Relaxed structures from a DFT study of an O vacancy in a stack of amorphous HfO2 between TiN(001) electrodes

They can include metastable forms and reference structures, such as a clean host or a free molecule. Learned potentials proposed many of the starting structures, and made any amorphous part.

A periodic cell (Hf53N65O105Ti65), relaxed in r2SCAN:
288
Lattice="10.79 0 0 0 10.79 0 -0.3902 -0.1193 27.2244" pbc="T T T"
Ti 2.427 0.651 0.017
N 4.47 1.185 0.028
Ti 10.611 2.318 0.043
Ti 1.61 5.043 0.045
Ti 5.699 5.726 0.028
N 1.161 6.962 0.043
Ti 3.272 7.364 0.048
N 0.341 0.331 0.062
Ti 6.551 1.66 0.074
N 8.632 1.988 0.075
Ti 8.178 4.079 0.056
N 7.779 6.162 0.059
Ti 9.852 6.55 0.087
Ti 7.32 8.149 0.062
Ti 0.765 9.05 0.102
Ti 4.874 9.902 0.072
Ti 9.087 10.761 0.112
N 2.405 0.756 2.126
Ti 4.466 1.172 2.119
N 6.55 1.587 2.138
N 10.711 2.41 2.123
N 4.058 3.24 2.08
Ti 6.115 3.651 2.105
N 8.209 4.068 2.131
Ti 10.306 4.484 2.097
N 1.58 4.895 2.108
Ti 3.636 5.297 2.085
N 5.716 5.724 2.097
N 9.873 6.555 2.143
N 3.238 7.385 2.115
Ti 5.331 7.798 2.141
N 7.379 8.224 2.128
Ti 9.44 8.628 2.093
Ti 2.829 9.486 2.061
N 4.888 9.884 2.137
Ti 6.95 10.302 2.083
Ti 0.337 0.355 2.159
Ti 8.648 1.989 2.165
Ti 1.998 2.821 2.189
Ti 7.79 6.161 2.15
Ti 1.157 6.954 2.161
N 0.749 9.048 2.155
N 9.047 10.716 2.155
N 4.477 1.165 4.246
Ti 6.554 1.566 4.25
Ti 10.692 2.407 4.228
N 1.989 2.822 4.231
Ti 4.072 3.244 4.218
N 6.137 3.654 4.217
Ti 8.211 4.064 4.233
N 10.289 4.481 4.228
Ti 1.585 4.907 4.212
N 3.647 5.312 4.225
Ti 5.708 5.728 4.223
N 7.801 6.145 4.24
N 1.16 6.978 4.238
Ti 3.231 7.401 4.232
N 5.314 7.805 4.221
Ti 7.394 8.233 4.242
N 9.459 8.634 4.248
Ti 0.747 9.057 4.246
N 2.823 9.464 4.238
Ti 4.892 9.878 4.244
N 6.968 10.291 4.24
N 0.33 0.333 4.268
Ti 2.411 0.727 4.262
N 8.626 1.988 4.256
Ti 9.876 6.559 4.252
Ti 9.043 10.701 4.274
N 6.554 1.568 6.348
Ti 1.969 2.816 6.335
N 4.057 3.235 6.337
Ti 6.139 3.635 6.326
N 8.215 4.055 6.335
Ti 10.305 4.48 6.341
N 5.726 5.723 6.309
Ti 7.805 6.127 6.346
Ti 1.145 6.975 6.317
N 3.238 7.389 6.317
Ti 5.33 7.814 6.304
N 7.401 8.216 6.346
Ti 0.324 0.347 6.379
N 2.392 0.762 6.371
Ti 4.466 1.184 6.399
Ti 8.621 1.995 6.357
N 10.694 2.406 6.39
N 1.574 4.899 6.373
Ti 3.658 5.289 6.381
N 9.882 6.547 6.359
Ti 9.485 8.622 6.39
N 0.744 9.054 6.352
Ti 2.809 9.478 6.42
N 4.895 9.883 6.353
Ti 6.973 10.285 6.388
N 9.045 10.705 6.393
Ti 3.245 7.359 8.297
Ti 2.341 0.799 8.43
Ti 6.563 1.552 8.407
N 1.964 2.838 8.447
Ti 4.066 3.305 8.404
N 6.133 3.64 8.379
Ti 8.209 3.991 8.39
N 10.297 4.476 8.438
Ti 5.723 5.75 8.363
Ti 9.968 6.519 8.43
N 1.174 6.983 8.42
N 5.324 7.805 8.407
Ti 7.396 8.237 8.402
Ti 0.729 9.019 8.403
Ti 4.947 9.819 8.398
N 8.592 1.97 8.519
Ti -0.11 2.462 8.535
Ti 1.532 4.894 8.507
N 3.648 5.344 8.532
N 7.818 6.118 8.478
N 2.839 9.438 8.542
Ti 9.033 10.712 8.472
N 0.326 0.35 8.565
N 4.452 1.189 8.55
N 9.499 8.618 8.558
N 6.968 10.251 8.571
O 8.198 4.046 10.442
O 5.745 5.761 10.416
O 10.397 2.303 10.51
O 7.644 8.14 10.477
O 0.763 9.234 10.518
O 2.445 0.591 10.621
O 6.54 1.303 10.579
O 4.079 3.353 10.587
O 1.685 5.185 10.577
Hf 7.706 5.975 10.627
O 9.841 6.49 10.586
O 4.802 10.056 10.641
Hf 4.45 1.425 10.713
Hf 3.781 5.35 10.725
Hf 2.845 9.265 10.667
O 9.007 10.649 10.689
O 3.43 7.392 11.119
Hf 0.31 0.585 11.207
Hf 8.324 2.218 11.239
Hf 9.729 8.498 11.162
Hf 6.782 9.876 11.264
Hf 0.556 5.577 12.176
O 5.718 8.462 12.531
O 8.338 9.004 12.637
O 7.233 3.041 12.733
O 7.655 6.116 12.679
O 1.288 1.369 12.797
O 4.166 1.645 12.774
O 9.59 1.557 12.799
O 4.228 5.417 12.807
O 10.506 7.405 12.763
O 2.636 9.277 12.82
O -0.108 9.92 12.779
O 6.972 0.256 12.945
O 10.015 4.319 12.968
O 1.892 3.997 13.062
Hf 3.98 7.493 13.274
O 1.881 6.599 13.522
Hf 3.8 3.604 13.704
Hf 2.792 0.438 13.751
Hf 7.197 7.767 13.811
Hf 8.966 10.656 13.804
Hf 7.789 4.473 13.872
Hf 0.392 2.854 13.968
Hf 0.827 8.464 14.124
O 5.477 7.174 14.686
O 4.429 10.272 14.708
Hf 6.098 0.718 14.776
O 2.446 2.191 14.843
O 7.39 9.399 15.005
O 8.038 1.19 15.148
O 5.005 2.343 15.138
O 6.246 4.692 15.072
O 2.944 7.891 15.17
O 1.752 10.147 15.17
O 9.955 9.544 15.272
O 8.963 3.849 15.374
O 0.592 4.611 15.435
O 8.173 6.525 15.359
O -0.099 1.518 15.48
O 3.446 4.524 15.487
Hf 2.045 5.983 15.61
O 0.289 7.143 15.775
Hf 9.756 5.491 16.409
Hf 6.205 6.186 16.394
Hf 3.777 9.398 16.447
Hf 3.541 2.603 16.61
Hf 0.398 10.599 16.64
O 6.182 -0.069 16.718
Hf 9.031 2.27 16.654
Hf 8.01 9.57 16.934
O 3.316 0.649 17.074
O 4.783 7.734 17.124
O 9.315 0.379 17.37
O 7.353 2.385 17.666
O 10.196 3.633 17.695
O 7.682 5.229 17.699
O 2.095 6.368 17.682
O 1.978 9.278 17.698
O 5.022 5.17 17.804
O 7.245 7.824 17.821
O 4.937 2.5 18.044
O 2.368 3.589 17.977
O 10.116 9.067 17.954
O 1.031 1.082 18.093
O 10.064 6.387 18.275
Hf 0.79 7.745 18.543
O 4.487 9.849 18.488
Hf 5.939 0.798 18.663
Hf 6.405 3.825 18.695
O 7.544 10.359 18.822
Hf 3.289 5.217 18.938
Hf 2.674 0.088 19.039
Hf 0.676 2.866 19.116
Hf 5.396 8.068 19.055
Hf 8.327 6.47 19.417
Hf 9.496 10.375 19.576
O 9.747 1.595 19.704
O 3.802 7.03 19.931
O 6.823 2.069 20.07
O 6.383 6.578 20.076
O 0.69 9.993 20.069
O 4.423 0.991 20.191
O 4.692 4.198 20.224
O 8.627 8.416 20.156
O 7.637 4.481 20.254
O 1.946 1.61 20.406
O 2.064 4.343 20.383
O 1.152 7.064 20.401
O 10.353 3.764 20.596
O 5.937 9.318 20.614
O 3.043 9.628 20.755
Hf 8.543 2.72 20.878
O 9.374 6.218 21.204
Hf 3.441 2.83 21.458
Hf 0.454 5.328 21.515
O 8.969 10.635 21.61
Hf 5.76 5.346 21.68
Hf 1.481 -0.059 21.803
Hf 2.785 7.61 21.762
Hf 7.673 9.091 21.805
Hf 4.701 10.428 21.81
O 3.268 0.952 22.555
O 4.992 3.48 22.683
O 4.177 6.155 22.655
O 6.648 7.212 22.65
O 8.425 2.347 22.796
O 1.725 6.222 22.836
O 4.242 8.665 22.795
O 2.232 3.57 22.912
O 1.688 9.089 22.909
O 0.52 1.173 23.004
O 7.102 4.766 23.023
O 6.411 10.356 22.959
O 10.1 4.823 23.139
Hf 8.551 6.202 23.074
O 8.988 8.224 23.09
Hf 9.497 1.125 23.801
Hf 2.979 5.211 24.307
Hf 5.192 7.546 24.28
Hf 1.722 2.333 24.559
Hf 5.97 3.595 24.576
Hf 2.34 9.262 24.937
O 5.147 5.548 24.987
O 3.105 7.244 24.991
O 8.56 10.509 24.977
O 2.136 0.478 25.15
O 6.151 1.619 25.08
N -0.347 2.311 25.144
O 3.632 3.303 25.097
Hf 9.897 4.298 25.107
O 9.253 6.416 25.055
O 6.945 8.28 25.122
Hf 9.219 8.484 25.106
O 4.553 9.542 25.134
Hf 6.402 10.446 25.05
O 1.247 4.554 25.207
O 0.352 8.93 25.223
O 7.88 3.912 25.256
N 5.748 3.569 27.077
N 2.441 9.303 27.129
Ti 3.776 3.12 27.172
N 9.933 4.342 27.216
N 3.244 5.184 27.171
N 4.934 7.668 27.209
N 9.046 8.526 27.218
N 6.574 10.216 27.18

A periodic cell (Hf53N65O105Ti65), relaxed in r2SCAN:
288
Lattice="10.79 0 0 0 10.79 0 -0.3902 -0.1193 27.2244" pbc="T T T"
N 0.397 0.306 0.014
Ti 2.482 0.711 0.018
N 4.557 1.167 0.015
N 10.373 4.488 0.017
N 3.719 5.296 0.033
Ti 5.798 5.731 0.022
Ti 3.346 7.323 0.012
Ti 7.373 8.163 0.045
Ti 9.145 0.009 0.099
Ti 6.58 1.683 0.05
Ti 0.038 2.42 0.067
Ti 1.647 4.847 0.063
Ti 9.86 6.48 0.061
Ti 0.817 9.061 0.067
Ti 4.914 9.869 0.077
Ti 2.866 9.449 2.024
Ti 0.386 0.326 2.12
N 2.469 0.735 2.11
Ti 4.554 1.156 2.103
N 6.616 1.58 2.109
Ti 8.699 1.983 2.08
N -0.016 2.397 2.129
Ti 2.076 2.808 2.076
N 4.132 3.229 2.078
Ti 6.194 3.639 2.062
N 8.277 4.061 2.08
Ti 10.353 4.466 2.13
N 1.639 4.876 2.106
Ti 3.708 5.301 2.095
N 5.784 5.72 2.074
Ti 7.855 6.135 2.097
N 9.924 6.55 2.101
Ti 1.218 6.939 2.07
N 3.288 7.369 2.082
Ti 5.359 7.794 2.097
N 7.433 8.216 2.096
Ti 9.509 8.65 2.055
N 0.8 9.033 2.11
N 4.943 9.872 2.124
Ti 7.016 10.312 2.052
N 9.105 10.714 2.135
N 0.382 0.325 4.241
Ti 2.46 0.726 4.239
N 4.529 1.159 4.229
Ti 6.612 1.56 4.216
N 8.683 1.986 4.213
Ti -0.032 2.396 4.22
N 2.044 2.813 4.217
Ti 4.113 3.23 4.213
N 6.19 3.646 4.185
Ti 8.266 4.055 4.209
N 10.343 4.474 4.218
Ti 1.632 4.887 4.194
N 3.7 5.301 4.211
Ti 5.775 5.729 4.199
N 7.853 6.135 4.213
Ti 9.924 6.555 4.207
N 1.21 6.964 4.189
Ti 3.277 7.397 4.193
N 5.363 7.795 4.196
Ti 7.444 8.22 4.206
N 9.512 8.627 4.216
Ti 0.797 9.046 4.207
N 2.869 9.456 4.21
Ti 4.944 9.865 4.216
N 7.021 10.288 4.215
Ti 9.093 10.701 4.238
N 2.437 0.759 6.347
N 6.6 1.563 6.328
Ti 8.665 1.984 6.344
Ti 2.016 2.807 6.346
N 4.101 3.228 6.321
Ti 6.185 3.635 6.303
N 8.261 4.051 6.312
Ti 10.345 4.474 6.307
Ti 3.703 5.282 6.345
N 5.774 5.719 6.287
Ti 7.852 6.126 6.336
N 9.924 6.546 6.332
Ti 1.18 6.974 6.3
N 3.281 7.384 6.291
Ti 5.38 7.809 6.288
N 7.444 8.211 6.319
N 0.787 9.048 6.322
N 4.94 9.878 6.332
Ti 0.369 0.337 6.361
Ti 4.511 1.178 6.377
N -0.05 2.399 6.369
N 1.617 4.892 6.355
Ti 9.523 8.622 6.36
Ti 2.854 9.479 6.395
Ti 7.017 10.275 6.365
N 9.088 10.698 6.366
Ti 5.759 5.754 8.349
Ti 3.285 7.356 8.26
Ti 2.384 0.793 8.413
Ti 6.604 1.544 8.392
N 2.003 2.836 8.447
Ti 4.103 3.308 8.386
N 6.174 3.636 8.36
Ti 8.246 3.988 8.372
N 10.334 4.476 8.42
Ti 10 6.509 8.414
N 1.211 6.98 8.396
N 5.358 7.801 8.39
Ti 7.436 8.235 8.384
Ti 0.76 9.015 8.382
Ti 4.987 9.809 8.379
N 4.493 1.188 8.545
N 8.627 1.966 8.501
Ti -0.075 2.457 8.506
Ti 1.565 4.891 8.488
N 3.683 5.348 8.526
N 7.853 6.114 8.469
N 9.536 8.611 8.535
N 2.876 9.428 8.528
N 7.008 10.252 8.544
Ti 9.067 10.712 8.453
N 0.363 0.345 8.56
O 8.223 4.046 10.43
O 5.768 5.765 10.413
O 10.41 2.304 10.507
O 7.672 8.144 10.475
O 0.794 9.216 10.497
O 2.48 0.585 10.619
O 6.57 1.295 10.575
O 4.114 3.36 10.577
O 1.712 5.195 10.59
Hf 7.731 5.973 10.621
O 9.868 6.491 10.585
Hf 2.876 9.259 10.646
O 4.831 10.054 10.646
Hf 4.478 1.433 10.71
Hf 3.804 5.356 10.73
O 9.036 10.641 10.67
Hf 0.342 0.59 11.164
Hf 8.343 2.227 11.242
O 3.456 7.401 11.182
Hf 9.745 8.509 11.151
Hf 6.804 9.874 11.274
Hf 0.547 5.573 12.173
O 5.736 8.457 12.559
O 7.223 3.049 12.722
O 7.664 6.111 12.686
O 8.358 9.014 12.652
O -0.09 9.944 12.727
O 1.282 1.378 12.786
O 9.571 1.558 12.822
O 4.18 1.667 12.793
O 4.213 5.425 12.837
O 10.509 7.419 12.767
O 2.595 9.297 12.827
O 6.968 0.246 12.956
O 10.001 4.309 12.961
O 1.879 4.003 13.102
Hf 3.993 7.499 13.306
O 1.834 6.606 13.554
Hf 2.79 0.479 13.763
Hf 3.789 3.627 13.761
Hf 7.219 7.755 13.825
Hf 8.978 10.658 13.843
Hf 7.758 4.463 13.892
Hf 0.351 2.841 13.977
Hf 0.887 8.558 14.015
O 5.49 7.177 14.707
O 4.401 10.255 14.697
Hf 6.047 0.723 14.755
O 2.392 2.191 14.869
O 7.445 9.388 15.031
O 6.177 4.666 15.059
O 7.969 1.184 15.159
O 4.934 2.316 15.186
O 2.905 7.898 15.182
O 10.098 9.454 15.166
O 1.801 10.182 15.226
O 8.905 3.773 15.391
O 0.52 4.594 15.418
O 8.137 6.459 15.386
O -0.169 1.453 15.48
O 3.394 4.516 15.551
Hf 1.976 5.967 15.601
O 0.271 7.056 16.153
Hf 6.157 6.149 16.413
Hf 9.683 5.397 16.489
Hf 3.724 9.437 16.48
Hf 0.349 10.526 16.646
Hf 8.96 2.2 16.693
Hf 3.446 2.587 16.66
O 6.027 10.659 16.707
Hf 7.81 9.521 17.015
O 4.748 7.765 17.119
O 3.234 0.659 17.186
O 9.203 0.25 17.308
O 7.276 2.324 17.691
O 10.133 3.618 17.685
O 7.626 5.17 17.735
O 2.184 6.285 17.669
O 1.887 9.263 17.763
O 4.998 5.182 17.866
O 7.174 7.74 17.857
O 10.089 9.016 18.003
O 4.863 2.529 18.065
O 2.284 3.533 18.066
O 0.892 1.025 18.157
Hf 0.711 7.568 18.342
O 9.971 6.228 18.405
O 4.377 9.828 18.556
Hf 5.773 0.782 18.671
Hf 6.362 3.787 18.744
O 7.369 10.324 18.83
Hf 3.26 5.176 18.981
Hf 5.307 8.043 19.068
Hf 2.507 0.059 19.164
Hf 0.539 2.848 19.157
O 9.595 1.645 19.535
Hf 8.249 6.422 19.502
Hf 9.44 10.388 19.536
O 3.708 7.038 19.924
O 6.657 2.019 20.104
O 6.302 6.554 20.115
O 4.253 0.997 20.218
O 8.545 8.371 20.177
O 4.649 4.167 20.29
O 7.552 4.391 20.339
O 1.05 7.051 20.345
O 0.495 10.262 20.371
O 1.797 1.703 20.506
O 2.018 4.391 20.468
O 10.279 3.686 20.745
O 5.775 9.249 20.694
O 2.914 9.603 20.777
Hf 8.423 2.529 20.944
O 8.568 0.014 21.334
O 9.23 6.133 21.328
Hf 3.321 2.872 21.459
Hf 0.341 5.34 21.539
Hf 5.745 5.366 21.725
Hf 2.651 7.721 21.661
Hf 7.586 9.144 21.776
Hf 4.536 10.424 21.832
Hf 1.194 0.297 22.104
O 3.144 1.018 22.582
O 4.094 6.273 22.558
O 6.539 7.207 22.732
O 4.757 3.743 22.84
O 8.383 2.348 22.864
O 2.121 3.587 22.948
O 1.602 6.436 22.901
O 1.524 9.33 22.938
O 3.962 8.754 22.97
O 6.24 10.311 22.984
O 7.071 4.766 23.094
O 8.895 8.25 23.088
Hf 8.528 6.159 23.262
O 10.32 5.21 23.398
O 0.187 1.449 23.451
Hf 3.26 4.996 24.078
Hf 5.175 7.584 24.274
Hf 9.004 1.974 24.669
Hf 6.017 3.623 24.696
Hf 1.545 2.439 24.769
Hf 0.643 6.482 24.82
Hf 2.466 9.366 24.832
O 8.558 -0.063 24.984
O 6.287 1.642 25.011
O 5.166 5.613 24.951
O 2.914 7.166 25.003
O 2.145 0.537 25.129
O 3.719 3.272 25.132
O 9.368 6.664 25.13
O 6.984 8.342 25.095
O 0.435 8.648 25.121
Hf 9.169 8.755 25.068
Hf 6.404 10.46 25.051
O 8 3.726 25.181
O 1.502 4.701 25.169
O 4.566 9.541 25.174
N 5.825 3.577 27.008
N 8.363 1.886 27.127
N 1.673 2.654 27.055
N 0.808 6.773 27.057
N 4.97 7.653 27.144
N 2.477 9.293 27.058
Ti 3.721 3.102 27.177
Ti 7.97 3.964 27.203
N 7.453 6.024 27.198
N 9.102 8.547 27.166
N 6.624 10.227 27.169
